Relaxed surfaces of YZr3N4 (Cmmm)

Miller indices refer to the conventional cell with roughly a = 9.3 Å, b = 6.6 Å, c = 3.3 Å. A slab's termination, or an adsorbate's site, needn't be the most stable one. Unless it was free, the lattice is the bulk crystal's, which may come from another functional.

A (100) slab (12 N, 3 Y and 9 Zr atoms), relaxed in r2SCAN with the first 8 atoms held:
24
Lattice="3.2836 0 0 0 6.5885 0 0 0 26.9808" pbc="T T F"
N 0 3.294 12.302
N 0 0 12.403
Zr 1.642 1.647 12.353
Zr 1.642 4.941 12.353
Zr 0 0 14.679
N 1.642 1.569 14.679
Y 0 3.294 14.679
N 1.642 5.019 14.679
N 0 0 7.654
N 0 3.294 7.685
Zr 1.642 1.668 7.838
Zr 1.642 4.921 7.838
N 1.642 1.709 10.008
Zr 0 3.294 10.043
N 1.642 4.88 10.008
Y 0 0 10.057
N 0 0 17.022
Zr 1.642 1.588 16.974
Zr 1.642 5 16.974
N 0 3.294 17.073
Zr 0 3.294 19.169
Y 0 0 19.348
N 1.642 1.749 19.31
N 1.642 4.839 19.31

A (021) slab (20 N, 5 Y and 15 Zr atoms), relaxed in r2SCAN:
40
Lattice="6.5785 0 0 -0.0012 6.5785 0 0 0 24.7124" pbc="T T F"
Y 3.295 3.296 7.641
N 1.601 1.602 7.656
N 4.99 1.61 7.716
N 1.609 4.99 7.716
N 4.989 4.99 7.702
Zr 0.014 0.014 7.824
Zr 6.573 3.318 7.866
Zr 3.316 6.574 7.866
N 6.559 6.56 9.945
Zr 4.927 1.687 10.042
N 3.338 3.338 10.019
N 6.567 3.336 10.042
Zr 1.687 4.927 10.042
Zr 4.932 4.933 10.036
N 3.335 6.567 10.042
Y 1.674 1.674 10.055
N 4.919 4.92 12.301
Y 0.021 0.021 12.356
Zr 3.31 0.021 12.356
N 1.701 1.701 12.412
N 4.919 1.702 12.356
Zr 0.021 3.31 12.356
Zr 3.31 3.31 12.356
N 1.701 4.919 12.356
N 3.285 0.054 14.671
Zr 1.688 1.688 14.676
Zr 4.933 1.694 14.671
N 0.053 3.285 14.671
N 3.282 3.283 14.693
Zr 1.693 4.933 14.671
Y 4.946 4.947 14.658
N 0.061 0.061 14.767
Zr 3.303 0.047 16.847
Zr 0.046 3.303 16.847
Zr 0.028 0.028 16.889
N 1.63 1.631 17.01
N 5.01 1.631 16.996
N 1.63 5.011 16.996
Y 3.325 3.325 17.071
N 5.018 5.019 17.057
